Relaxed point defects in W5N6 (P63/mcm)

Each is one defect in a periodic cell, named by the atoms that it adds and removes. Nearby atoms may have rearranged, and its site needn't be the most stable one. Unless it was free, the lattice is the bulk crystal's, which may come from another functional.

One interstitial C atom (CN48W40), relaxed in r2SCAN with the lattice free:
89
Lattice="-4.8833 -8.4915 0.0047 -9.7666 0 0.0094 0.0108 0 -11.2766" pbc="T T T"
W -4.858 -5.974 -11.27
W -4.858 -2.532 -11.27
N -10.59 -7.086 -9.789
N -5.703 -7.105 -9.78
N -8.15 -5.678 -9.804
N -10.6 -4.253 -9.801
N -8.15 -2.828 -9.804
N -5.703 -1.402 -9.78
N -0.824 -1.42 -9.799
N -8.147 -0.015 -9.778
N -3.263 0 -9.782
N -13.033 -5.759 -9.738
N -5.706 -4.253 -9.739
N -3.266 -2.747 -9.748
W -7.338 -7.083 -8.456
W -9.778 -5.665 -8.465
W -7.328 -4.253 -8.464
W -2.462 -4.253 -8.473
W -9.778 -2.841 -8.465
W -7.338 -1.424 -8.456
W -9.771 -8.49 -8.435
W -12.212 -7.101 -8.429
W -4.894 -5.666 -8.444
W -4.894 -2.84 -8.444
W -2.446 -1.406 -8.438
W -0.005 -0.016 -8.444
N -8.151 -8.485 -7.108
N -10.575 -7.078 -7.109
N -5.71 -7.087 -7.116
N -8.146 -5.661 -7.132
N -3.259 -5.668 -7.118
N -10.592 -4.253 -7.131
N -5.709 -4.253 -7.111
N -8.146 -2.845 -7.132
N -3.259 -2.839 -7.118
N -10.575 -1.429 -7.11
N -5.71 -1.419 -7.116
N -8.151 -0.021 -7.108
W -4.894 -5.668 -5.654
W -4.894 -2.839 -5.654
W -2.445 -1.41 -5.65
W -12.212 -7.096 -5.641
W -7.334 -7.072 -5.649
W -9.766 -5.671 -5.648
W -9.766 -2.836 -5.648
W -7.334 -1.434 -5.649
N -13.834 -7.109 -4.194
N -8.962 -7.073 -4.174
N -11.388 -5.69 -4.192
N -6.546 -5.663 -4.183
N -8.951 -4.253 -4.159
N -4.075 -4.253 -4.211
N -6.546 -2.843 -4.183
N -1.621 -2.816 -4.202
N -8.962 -1.433 -4.174
N -4.067 -1.397 -4.203
N -6.523 -0.008 -4.181
N -1.64 -0.007 -4.185
W -9.779 -8.487 -2.854
W -4.896 -5.698 -2.875
W -12.181 -4.253 -2.903
W -4.896 -2.809 -2.875
W -0.012 -0.019 -2.864
W -12.214 -7.086 -2.838
W -7.336 -7.085 -2.839
W -9.771 -5.668 -2.831
W -7.322 -4.253 -2.818
W -9.771 -2.839 -2.831
W -7.336 -1.421 -2.839
W -2.447 -1.42 -2.848
C -4.04 -4.253 -1.664
N -8.966 -7.079 -1.501
N -4.097 -7.122 -1.517
N -11.407 -5.672 -1.506
N -6.483 -5.714 -1.499
N -8.96 -4.253 -1.483
N -6.483 -2.793 -1.499
N -1.641 -2.834 -1.515
N -8.966 -1.427 -1.501
N -4.097 -1.384 -1.517
N -6.529 -0.001 -1.51
N -1.645 -0.014 -1.515
N -4.044 -4.253 -0.337
W -12.201 -7.125 0.006
W -7.385 -7.122 -0.007
W -9.788 -5.651 -0.011
W -9.788 -2.855 -0.011
W -7.385 -1.384 -0.007
W -2.435 -1.381 -0.003

One interstitial O atom (N48OW40), relaxed in r2SCAN with the lattice free:
89
Lattice="4.8756 8.4448 -0.013 4.916 -8.4681 0.0065 0.0076 0.0131 -11.2871" pbc="T T T"
N 6.554 -5.625 -9.871
N 4.077 -4.201 -9.832
N 1.638 -2.797 -9.809
N 6.538 -2.785 -9.841
N 4.086 -1.4 -9.826
N 8.993 -1.4 -9.807
N 1.63 0.001 -9.813
N 6.544 0 -9.815
N 4.109 1.41 -9.839
N 8.972 1.392 -9.82
N 6.53 2.819 -9.832
N 4.105 4.25 -9.848
W 7.386 -4.183 -8.579
W 4.892 -5.612 -8.524
W 2.456 -4.213 -8.486
W 4.905 -2.802 -8.484
W 2.46 -1.397 -8.473
W 7.359 -1.402 -8.477
W 4.91 0.001 -8.493
W 2.479 1.411 -8.53
W 7.346 1.412 -8.48
W 4.906 2.827 -8.49
W 4.892 5.652 -8.483
W 4.93 -8.437 -8.444
N 6.58 -5.58 -7.417
N 6.539 -2.822 -7.161
N 4.085 1.398 -7.154
N 6.517 2.814 -7.156
N 4.072 4.232 -7.168
N 4.103 -6.984 -7.121
N 4.078 -4.228 -7.147
N 1.644 -2.802 -7.13
N 4.089 -1.414 -7.149
N 8.985 -1.413 -7.133
N 1.686 0.041 -7.128
N 6.537 0.003 -7.137
O 6.613 -5.522 -6.058
W 7.371 -1.444 -5.653
W 7.292 1.396 -5.651
W 4.85 5.642 -5.659
W 4.635 -5.505 -5.576
W 4.889 -2.808 -5.637
W 2.473 -1.451 -5.645
W 2.701 1.241 -5.582
W 4.909 2.81 -5.643
N 8.161 -2.84 -4.162
N 0.83 -1.413 -4.163
N 5.714 -1.424 -4.156
N 8.147 -0.008 -4.17
N 5.696 4.216 -4.162
N 5.74 -7.035 -4.147
N 5.651 -4.202 -4.123
N 3.265 -2.815 -4.137
N 3.302 -0.019 -4.139
N 5.715 1.4 -4.143
N 3.321 2.773 -4.129
N 8.118 2.83 -4.145
W 4.92 -8.454 -2.83
W 4.906 -5.646 -2.798
W 7.347 -4.251 -2.827
W 4.893 -2.816 -2.799
W 2.449 -1.417 -2.815
W 7.351 -1.424 -2.83
W 4.909 -0.008 -2.797
W 2.443 1.406 -2.805
W 7.334 1.392 -2.821
W 4.901 2.81 -2.805
W 7.324 4.228 -2.803
W 4.877 5.634 -2.836
N 5.728 -7.055 -1.472
N 5.723 -4.235 -1.475
N 3.263 -2.819 -1.459
N 8.166 -2.832 -1.493
N 0.815 -1.397 -1.492
N 5.729 -1.413 -1.476
N 3.267 -0.007 -1.477
N 8.169 -0.012 -1.499
N 5.713 1.396 -1.465
N 3.257 2.819 -1.482
N 8.146 2.805 -1.483
N 5.697 4.235 -1.483
W 4.905 -5.648 -0.01
W 4.892 -2.814 -0.006
W 2.442 -1.406 -0.005
W 7.352 -1.407 -0.01
W 2.442 1.404 -0.016
W 7.347 1.392 -0.011
W 4.902 2.81 -0.013
W 4.891 5.643 -0.017

One interstitial F atom (FN48W40), relaxed in r2SCAN with the lattice free:
89
Lattice="4.8868 8.4527 0.0058 4.8768 -8.4469 -0.0117 0.0068 -0.0117 -11.2719" pbc="T T T"
N 6.498 -5.636 -9.81
N 4.08 -4.239 -9.814
N 1.625 -2.815 -9.813
N 6.512 -2.814 -9.815
N 4.066 -1.405 -9.814
N 8.946 -1.423 -9.778
N 1.647 -0.005 -9.772
N 6.52 0.007 -9.804
N 4.068 1.407 -9.809
N 6.519 2.801 -9.808
N 4.072 4.229 -9.809
N 4.007 -6.94 -9.643
W 2.435 -4.217 -8.473
W 7.321 -4.222 -8.478
W 4.881 -2.812 -8.48
W 2.444 -1.409 -8.467
W 7.324 -1.407 -8.475
W 4.883 0.002 -8.472
W 2.444 1.406 -8.469
W 4.882 2.82 -8.474
W 4.886 5.632 -8.461
W 4.874 -8.441 -8.446
W 4.878 -5.612 -8.434
W 7.308 1.423 -8.428
N 4.062 -7.035 -7.093
N 4.059 -4.203 -7.127
N 1.628 -2.819 -7.132
N 6.507 -2.816 -7.141
N 4.072 -1.407 -7.136
N 8.95 -1.408 -7.127
N 1.632 -0.002 -7.122
N 6.501 -0.007 -7.122
N 4.072 1.41 -7.135
N 1.643 2.819 -7.116
N 6.498 2.836 -7.122
N 4.07 4.223 -7.13
W 4.878 -5.623 -5.653
W 4.877 -2.814 -5.66
W 2.446 -1.412 -5.658
W 7.312 -1.411 -5.668
W 2.453 1.415 -5.662
W 4.886 2.822 -5.654
W 4.887 5.628 -5.652
W 7.318 1.417 -5.647
N 3.251 -5.631 -4.185
N 5.694 -4.216 -4.184
N 3.252 -2.822 -4.177
N 0.814 -1.409 -4.191
N 5.677 -1.411 -4.193
N 3.266 -0.011 -4.193
N 8.131 0 -4.209
N 0.822 1.411 -4.203
N 5.692 1.413 -4.178
N 3.271 2.831 -4.187
N 5.705 4.225 -4.172
N 3.264 5.62 -4.188
W 4.889 -5.63 -2.857
W 7.307 -1.422 -2.882
W 0.002 -0.003 -2.873
W 2.465 1.415 -2.876
W 7.319 1.404 -2.851
W 2.442 -4.228 -2.837
W 4.878 -2.82 -2.839
W 2.44 -1.411 -2.845
W 4.881 -0.001 -2.847
W 4.891 2.819 -2.834
W 2.448 4.226 -2.841
W 4.889 5.634 -2.839
N 8.053 -0.046 -1.619
N 0.9 1.456 -1.613
N 3.264 -5.653 -1.506
N 5.688 -4.238 -1.502
N 3.252 -2.815 -1.498
N 8.134 -2.813 -1.517
N 0.815 -1.41 -1.529
N 5.7 -1.41 -1.515
N 3.256 0.002 -1.511
N 5.714 1.408 -1.496
N 3.259 2.812 -1.509
N 5.699 4.229 -1.492
F 4.631 -8.021 -0.057
W 4.881 -5.656 -0.014
W 4.884 -2.812 -0.023
W 2.431 -1.391 -0.019
W 7.318 -1.402 -0.039
W 2.442 1.415 -0.033
W 7.345 1.398 -0.008
W 4.881 2.817 -0.017
W 4.877 5.652 -0.013
